Relaxed structures: R-3m CuGaO2(01-12) on P-4m2 InGaAs2(001) [zincblende (100)]

2 cells of CuGaO2(01-12) on 2 of InGaAs2(001), with [01-1-1] along [110]; the film is strained by −1.4% and −2.3% in the plane and +2.1% along its normal. The learned potential PET-MAD placed the film on the substrate, for up to three pairs of terminations. DFT then relaxed up to 6 Å on each side of the interface, with the rest of the substrate held and the rest of the film rigid, and the same atoms of each slab alone.

The interface (16 As, 18 Cu, 26 Ga, 8 In and 36 O atoms), relaxed in r2SCAN+rVV10:
104
Lattice="4.1287 4.1287 0 -4.1287 4.1287 0 0 0 57.6" pbc="T T F"
As -2.066 3.893 6.543
As 2.061 4.356 6.542
Ga -2.064 6.188 6.51
In -0.003 4.122 8.233
In -0.003 8.253 8.23
As -0.003 2.058 9.851
As 0.005 6.189 9.851
Ga -2.064 2.064 11.204
Ga 2.064 2.064 11.204
As -2.064 4.129 12.567
As 2.064 4.129 12.567
In 0 0 14.169
In 0 4.129 14.169
As 0 2.064 15.77
As 0 6.193 15.77
Ga -2.064 2.064 17.133
Ga 2.064 2.064 17.133
As -2.064 4.129 18.496
As 2.064 4.129 18.496
In 0 0 20.098
In 0 4.129 20.098
As 0 2.064 21.7
As 0 6.193 21.7
Ga -2.064 2.064 23.062
Ga 2.064 2.064 23.062
As -2.098 4.119 24.417
As 2.096 4.142 24.412
In 0.003 4.076 25.949
In -0.005 0.05 26.078
As -0.21 6.126 27.631
As 0.299 2.134 27.693
Ga -2.016 2.109 28.041
O 3.851 4.066 29.982
O 1.882 6.134 29.99
Ga -0.043 6.368 30.399
Cu 0.941 1.176 30.554
Ga 2.141 4.331 30.647
Cu -1.027 3.215 30.671
O 0.228 4.498 31.022
O 2.213 2.403 31.063
O 0.34 6.704 32.408
O 2.42 4.653 32.513
Cu -0.472 1.76 33.046
Ga 2.617 2.758 33.004
Cu -2.555 3.811 32.969
Ga 0.543 4.867 33.009
O 0.755 2.996 33.579
O -1.321 5.031 33.575
O 2.991 3.153 34.934
O 0.92 5.228 34.938
Cu 0.091 0.26 35.503
Cu -1.974 2.324 35.503
Ga 1.123 3.356 35.503
Ga -0.941 5.421 35.503
O 1.319 1.483 36.066
O -0.745 3.548 36.066
O 1.451 3.692 37.449
O -0.614 5.756 37.449
Ga 1.649 1.818 38.011
Ga -0.416 3.882 38.011
Cu 2.681 4.915 38.011
Cu 0.616 6.979 38.011
O -0.219 2.009 38.573
O -2.284 4.074 38.573
O 1.976 2.153 39.957
O -0.088 4.218 39.957
Ga 0.11 2.343 40.519
Cu 3.207 3.376 40.519
Ga -1.954 4.408 40.519
Cu 1.142 5.44 40.519
O 0.306 0.471 41.081
O -1.758 2.535 41.081
O 0.438 2.679 42.464
O -1.627 4.744 42.464
Ga 0.636 0.805 43.026
Ga -1.428 2.869 43.026
Cu 1.668 3.902 43.026
Cu -0.396 5.966 43.026
O 2.897 5.125 43.589
O 0.832 7.189 43.589
O 0.963 1.141 44.972
O -1.101 3.205 44.972
Ga -0.902 1.331 45.534
Cu 2.194 2.363 45.534
Ga -2.967 3.395 45.534
Cu 0.129 4.427 45.534
O 3.422 3.587 46.097
O 1.358 5.651 46.097
O -0.532 1.698 47.454
O -2.596 3.763 47.454
Cu 0.703 2.929 47.987
Ga 3.814 3.98 48.045
Cu -1.361 4.994 47.987
Ga 1.75 6.045 48.045
O 1.933 4.162 48.541
O -0.131 6.227 48.541
O 0.004 0.168 50.023
O -2.061 2.232 50.023
Cu 1.272 1.434 50.479
Cu -0.792 3.498 50.479
Ga 2.161 4.39 50.459
Ga 0.097 6.454 50.459
O 2.498 2.662 51.109
O 0.434 4.727 51.109

The strained slab of R-3m CuGaO2(01-12) alone (18 Cu, 18 Ga and 36 O atoms), relaxed in r2SCAN+rVV10:
72
Lattice="4.1287 4.1287 0 -4.1287 4.1287 0 0 0 34.56" pbc="T T F"
O 3.912 4.088 6.699
O 1.848 6.152 6.699
Cu 1.008 1.184 7.323
Cu -1.056 3.248 7.323
Ga 2.181 4.421 7.34
Ga 0.117 6.485 7.34
O 2.273 2.449 7.772
O 0.209 4.513 7.772
O 2.414 4.654 9.251
O 0.349 6.718 9.251
Cu -0.486 1.753 9.814
Ga 2.596 2.772 9.756
Cu -2.55 3.817 9.814
Ga 0.532 4.836 9.756
O 0.747 2.986 10.34
O -1.317 5.051 10.34
O 2.988 3.164 11.695
O 0.924 5.228 11.695
Cu 0.093 0.269 12.266
Cu -1.971 2.333 12.266
Ga 1.126 3.365 12.266
Ga -0.939 5.429 12.266
O 1.322 1.492 12.829
O -0.743 3.557 12.829
O 1.453 3.701 14.212
O -0.611 5.765 14.212
Ga 1.651 1.826 14.774
Ga -0.413 3.891 14.774
Cu 2.683 4.923 14.774
Cu 0.619 6.988 14.774
O -0.217 2.018 15.336
O -2.281 4.082 15.336
O 1.979 2.162 16.719
O -0.086 4.226 16.719
Ga 0.113 2.352 17.281
Cu 3.209 3.385 17.281
Ga -1.952 4.416 17.281
Cu 1.145 5.449 17.281
O 0.309 0.479 17.844
O -1.755 2.544 17.844
O 0.44 2.688 19.227
O -1.624 4.752 19.227
Ga 0.639 0.814 19.789
Ga -1.426 2.878 19.789
Cu 1.67 3.91 19.789
Cu -0.394 5.975 19.789
O 2.899 5.134 20.352
O 0.835 7.198 20.352
O 0.966 1.149 21.735
O -1.098 3.214 21.735
Ga -0.9 1.339 22.297
Cu 2.196 2.372 22.297
Ga -2.965 3.404 22.297
Cu 0.132 4.436 22.297
O 3.425 3.595 22.859
O 1.36 5.66 22.859
O -0.529 1.707 24.216
O -2.594 3.772 24.216
Cu 0.706 2.938 24.75
Cu -1.359 5.002 24.75
Ga 3.817 3.989 24.808
Ga 1.752 6.053 24.808
O 1.935 4.171 25.304
O -0.129 6.236 25.304
O 0.006 0.177 26.786
O -2.058 2.241 26.786
Cu 1.274 1.443 27.241
Cu -0.79 3.507 27.241
Ga 2.164 4.398 27.222
Ga 0.099 6.463 27.222
O 2.5 2.671 27.872
O 0.436 4.736 27.872

The interface (16 As, 18 Cu, 26 Ga, 8 In and 36 O atoms), relaxed in r2SCAN+rVV10:
104
Lattice="4.1287 4.1287 0 -4.1287 4.1287 0 0 0 57.6" pbc="T T F"
In 0 0.005 6.538
As 0.001 2.473 6.787
As 0.002 5.793 6.789
Ga -2.065 2.064 8.238
Ga 2.063 2.063 8.239
As -2.076 4.127 9.636
As 2.077 4.128 9.635
In 0 0 11.233
In 0 4.129 11.233
As 0 2.064 12.835
As 0 6.193 12.835
Ga -2.064 2.064 14.198
Ga 2.064 2.064 14.198
As -2.064 4.129 15.56
As 2.064 4.129 15.56
In 0 0 17.162
In 0 4.129 17.162
As 0 2.064 18.764
As 0 6.193 18.764
Ga -2.064 2.064 20.127
Ga 2.064 2.064 20.127
As -2.064 4.129 21.489
As 2.064 4.129 21.489
In 0 0 23.091
In 0 4.129 23.091
As 0.023 2.09 24.675
As -0.013 6.17 24.683
Ga 2.08 6.164 26.023
Ga 2.063 2.099 26.1
As -2.461 4.073 27.483
As 2.498 4.18 27.494
In 0.026 4.193 27.842
O 1.624 2.015 29.904
O -0.339 4.081 30.012
Ga -2.238 4.33 30.38
Cu 2.858 3.25 30.478
Ga -0.078 2.278 30.612
Cu 0.868 5.301 30.659
O 0.001 0.347 31.012
O -1.998 2.443 30.987
O -1.889 4.648 32.379
O 0.198 2.584 32.481
Cu -0.656 5.879 32.948
Ga 0.387 0.693 32.968
Ga -1.681 2.805 32.972
Cu 1.432 3.82 33.019
O 2.656 5.061 33.543
O 0.583 7.097 33.541
O 0.766 1.089 34.901
O -1.305 3.165 34.901
Ga -1.102 1.294 35.469
Cu 1.994 2.326 35.469
Ga -3.166 3.358 35.469
Cu -0.07 4.39 35.469
O 3.223 3.549 36.031
O 1.159 5.614 36.031
O -0.775 1.629 37.414
O -2.839 3.694 37.414
Cu 0.456 2.852 37.976
Ga 3.553 3.884 37.976
Cu -1.609 4.916 37.976
Ga 1.488 5.948 37.976
O 1.684 4.075 38.539
O -0.38 6.139 38.539
O 3.88 4.219 39.922
O 1.816 6.284 39.922
Cu 0.982 1.313 40.484
Cu -1.083 3.377 40.484
Ga 2.014 4.409 40.484
Ga -0.05 6.474 40.484
O 2.21 2.537 41.046
O 0.146 4.601 41.046
O 2.341 4.745 42.43
O 0.277 6.809 42.43
Cu -0.557 1.839 42.992
Ga 2.54 2.871 42.992
Cu -2.622 3.903 42.992
Ga 0.475 4.935 42.992
O 0.672 3.062 43.554
O -1.393 5.127 43.554
O 2.867 3.206 44.937
O 0.803 5.271 44.937
Cu -0.031 0.3 45.499
Cu -2.096 2.365 45.499
Ga 1.001 3.397 45.499
Ga -1.063 5.461 45.499
O 1.197 1.524 46.062
O -0.867 3.588 46.062
O 1.372 3.765 47.419
O -0.692 5.829 47.419
Ga 1.589 1.917 48.011
Ga -0.475 3.982 48.011
Cu 2.607 4.995 47.952
Cu 0.543 7.059 47.952
O -0.292 2.1 48.506
O -2.357 4.164 48.506
O 1.907 2.234 49.989
O -0.157 4.298 49.989
Ga -0.064 2.327 50.424
Cu 3.176 3.5 50.444
Ga -2.128 4.391 50.424
Cu 1.111 5.564 50.444
O 0.273 0.6 51.075
O -1.792 2.664 51.075
